Relaxed structures: Pnma MoO3(100) on P63/mmc WS2(0001)

3 cells of MoO3(100) on 5 of WS2(0001), with [011] along [1-100]; the film is strained by +3.8% and −3.0% in the plane and −0.9% along its normal. The learned potential PET-MAD placed the film on the substrate, for up to three pairs of terminations. DFT then relaxed up to 6 Å on each side of the interface, with the rest of the substrate held and the rest of the film rigid, and the same atoms of each slab alone.

The interface (18 Mo, 54 O, 40 S and 20 W atoms), relaxed in r2SCAN+rVV10:
132
Lattice="0 5.4861 0 -7.9185 -2.7431 0 0 0 57.6" pbc="T T F"
S -6.334 -1.83 6.859
S -7.917 0.913 6.859
S -4.75 0.913 6.859
S -1.582 0.913 6.859
S -3.166 3.656 6.859
W -4.752 -0.916 8.42
W -6.335 1.827 8.42
W -3.168 1.827 8.42
W -0.001 1.827 8.42
W -1.584 4.57 8.42
S -6.335 -1.829 9.983
S -4.751 0.914 9.983
S -1.584 0.914 9.983
S -3.167 3.657 9.983
S 0 3.657 9.983
S -4.751 -0.914 13.035
S -6.335 1.829 13.035
S -3.167 1.829 13.035
S 0 1.829 13.035
S -1.584 4.572 13.035
W -6.335 -1.829 14.597
W -4.751 0.914 14.597
W -1.584 0.914 14.597
W -3.167 3.657 14.597
W 0 3.657 14.597
S -4.751 -0.914 16.159
S -6.335 1.829 16.159
S -3.167 1.829 16.159
S 0 1.829 16.159
S -1.584 4.572 16.159
S -6.335 -1.829 19.245
S -4.751 0.914 19.245
S -1.584 0.914 19.245
S -3.167 3.657 19.245
S 0 3.657 19.245
W -4.751 -0.914 20.807
W -6.335 1.829 20.807
W -3.167 1.829 20.807
W 0 1.829 20.807
W -1.584 4.572 20.807
S -6.335 -1.829 22.369
S -4.751 0.914 22.369
S -1.584 0.914 22.369
S -3.167 3.657 22.369
S 0 3.657 22.369
S -6.345 -0.019 25.483
S -3.182 -0.016 25.481
S -4.764 2.723 25.484
S -1.596 2.729 25.481
S -0.01 5.471 25.482
W -4.763 -0.935 27.042
W -6.349 1.809 27.043
W -3.179 1.812 27.041
W -0.012 1.814 27.04
W -1.597 4.56 27.037
S -6.343 -0.025 28.605
S -3.18 -0.018 28.603
S -4.765 2.716 28.603
S -1.595 2.738 28.6
S -0.015 5.475 28.602
O -4.49 -1.34 31.274
O -1.827 1.294 31.267
O -7.109 1.356 31.272
Mo -4.554 -1.466 32.939
Mo -7.194 1.27 32.938
Mo -1.914 1.264 32.936
O -3.139 0.004 33.208
O -5.776 2.748 33.175
O -0.501 2.744 33.177
O -5.747 0.03 33.422
O -0.464 0.024 33.419
O -3.103 2.77 33.392
O -4.413 -1.331 35.292
O -7.053 1.413 35.294
O -1.77 1.419 35.292
O -7.022 -1.288 35.503
O -4.379 1.453 35.5
O -1.742 4.197 35.5
Mo -5.549 0.164 35.762
Mo -0.27 0.164 35.763
Mo -2.91 2.906 35.763
O -5.642 0.083 37.424
O -0.363 0.083 37.424
O -3.002 2.826 37.424
O -3.003 0.08 38.013
O -5.643 2.823 38.013
O -0.363 2.823 38.013
Mo -2.915 0.159 39.682
Mo -5.555 2.902 39.682
Mo -0.276 2.902 39.682
O -4.397 -1.275 39.937
O -7.037 1.468 39.937
O -1.758 1.468 39.937
O -7.06 -1.327 40.161
O -4.421 1.416 40.161
O -1.781 4.159 40.161
O -3.11 0.02 42.029
O -5.749 2.763 42.029
O -0.47 2.763 42.029
O -5.778 -0.026 42.254
O -0.499 -0.026 42.254
O -3.139 2.717 42.254
Mo -7.243 -1.477 42.509
Mo -4.604 1.267 42.509
Mo -1.964 4.01 42.509
O -7.154 -1.4 44.178
O -4.515 1.343 44.178
O -1.875 4.086 44.178
O -4.515 -1.402 44.761
O -7.155 1.341 44.761
O -1.876 1.341 44.761
Mo -4.605 -1.477 46.427
Mo -7.245 1.266 46.427
Mo -1.966 1.266 46.427
O -3.16 -0.004 46.692
O -5.799 2.739 46.692
O -0.52 2.739 46.692
O -5.766 0.021 46.897
O -0.487 0.021 46.897
O -3.127 2.764 46.897
O -4.448 -1.34 48.788
O -7.088 1.403 48.788
O -1.809 1.403 48.788
O -7.061 -1.297 49.016
O -4.422 1.446 49.016
O -1.782 4.189 49.016
Mo -5.582 0.135 49.273
Mo -0.303 0.136 49.273
Mo -2.942 2.879 49.273
O -5.671 0.058 50.933
O -0.392 0.058 50.933
O -3.031 2.801 50.933

The strained slab of Pnma MoO3(100) alone (18 Mo and 54 O atoms), relaxed in r2SCAN+rVV10:
72
Lattice="0 5.4861 0 -7.9185 -2.7431 0 0 0 33.6" pbc="T T F"
O -4.519 -1.399 7.022
O -7.163 1.345 7.025
O -1.876 1.34 7.025
Mo -4.606 -1.477 8.682
Mo -7.245 1.265 8.684
Mo -1.966 1.265 8.684
O -3.151 -0.019 8.947
O -5.79 2.726 8.947
O -0.512 2.726 8.95
O -5.755 0.024 9.156
O -0.476 0.023 9.158
O -3.115 2.764 9.156
O -4.435 -1.336 11.048
O -7.074 1.41 11.05
O -1.795 1.407 11.05
O -7.039 -1.295 11.255
O -4.399 1.446 11.255
O -1.76 4.189 11.255
Mo -5.574 0.16 11.52
Mo -0.295 0.161 11.52
Mo -2.936 2.904 11.519
O -5.668 0.084 13.183
O -0.389 0.084 13.183
O -3.028 2.827 13.183
O -3.029 0.081 13.772
O -5.668 2.824 13.772
O -0.389 2.825 13.772
Mo -2.941 0.16 15.441
Mo -5.581 2.904 15.441
Mo -0.302 2.904 15.441
O -4.423 -1.274 15.695
O -7.063 1.469 15.695
O -1.784 1.469 15.695
O -7.086 -1.326 15.92
O -4.446 1.417 15.92
O -1.807 4.16 15.92
O -3.135 0.021 17.787
O -5.775 2.764 17.787
O -0.496 2.764 17.787
O -5.804 -0.024 18.013
O -0.525 -0.024 18.013
O -3.164 2.719 18.013
Mo -7.269 -1.475 18.267
Mo -4.629 1.268 18.267
Mo -1.99 4.011 18.267
O -7.18 -1.399 19.936
O -4.54 1.344 19.936
O -1.901 4.087 19.936
O -4.541 -1.401 20.52
O -7.181 1.342 20.52
O -1.902 1.342 20.52
Mo -4.631 -1.476 22.186
Mo -7.27 1.267 22.186
Mo -1.991 1.267 22.186
O -3.185 -0.003 22.45
O -5.825 2.74 22.45
O -0.546 2.74 22.45
O -5.792 0.022 22.656
O -0.513 0.022 22.656
O -3.152 2.766 22.656
O -4.474 -1.338 24.547
O -7.113 1.405 24.547
O -1.834 1.405 24.547
O -7.087 -1.296 24.775
O -4.447 1.447 24.775
O -1.808 4.19 24.775
Mo -5.608 0.137 25.032
Mo -0.329 0.137 25.032
Mo -2.968 2.88 25.032
O -5.697 0.059 26.692
O -0.418 0.059 26.692
O -3.057 2.802 26.692
